Relaxed structures: Fddd SrN6(011) on F-43m InP(110)

1 cell of SrN6(011) on 2 of InP(110), with [100] along [001]; the film is strained by +1.6% and −3.6% in the plane and +2.5% along its normal. The learned potential PET-MAD placed the film on the substrate, for up to three pairs of terminations. DFT then relaxed up to 6 Å on each side of the interface, with the rest of the substrate held and the rest of the film rigid, and the same atoms of each slab alone.

The strained slab of Fddd SrN6(011) alone (60 N and 10 Sr atoms), relaxed in r2SCAN+rVV10:
70
Lattice="0 5.886 0 -8.3241 0 0 0 0 33.6" pbc="T T F"
N -4.606 0.791 6.919
N -0.461 1.215 6.905
N -8.243 0.273 7.31
N -4.076 1.747 7.308
N -3.554 2.736 7.708
N -7.71 5.183 7.725
Sr -1.016 3.22 8.448
Sr -5.183 4.687 8.47
N -6.766 2.587 8.936
N -2.617 5.287 8.986
N -2.067 0.28 9.525
N -6.204 1.74 9.514
N -1.495 1.16 10.049
N -5.618 0.893 10.075
N -0.511 3.845 10.977
N -4.773 4.045 11.021
N -8.267 4.702 11.536
N -4.179 3.213 11.59
N -7.726 5.559 12.122
N -3.61 2.382 12.188
Sr -5.209 0.28 12.629
Sr -1.067 1.765 12.586
N -2.5 5.458 12.822
N -6.876 2.46 13.049
N -6.284 3.263 13.668
N -2.142 4.705 13.651
N -5.646 4.063 14.254
N -1.789 3.932 14.445
N -0.35 1.06 14.978
N -4.818 0.928 15.169
N -8.32 0.283 15.774
N -4.179 1.731 15.753
N -3.588 2.533 16.374
N -7.957 5.414 16.595
Sr -1.063 3.223 16.829
Sr -5.245 4.708 16.786
N -6.678 2.515 17.022
N -2.73 5.403 17.25
N -2.138 0.32 17.869
N -6.32 1.762 17.852
N -1.499 1.12 18.454
N -5.967 0.989 18.645
N -4.528 4.003 19.178
N -0.672 3.871 19.369
N -4.173 3.226 19.974
N -0.033 4.674 19.953
N -7.766 5.476 20.575
N -3.811 2.471 20.796
Sr -5.241 0.28 21.03
Sr -1.099 1.765 20.986
N -2.532 5.458 21.223
N -6.908 2.46 21.45
N -2.041 4.676 21.941
N -6.354 3.283 22.065
N -1.51 3.872 22.601
N -5.769 4.116 22.641
N -4.726 0.864 23.54
N -0.706 1.154 23.553
N -0.11 0.316 24.115
N -4.194 1.76 24.075
N -3.687 2.65 24.631
N -7.864 5.366 24.697
Sr -1.115 3.258 25.146
Sr -5.275 4.722 25.164
N -6.894 2.755 25.894
N -2.728 5.205 25.937
N -2.214 0.311 26.331
N -6.347 1.789 26.306
N -5.785 0.853 26.699
N -1.687 1.273 26.709
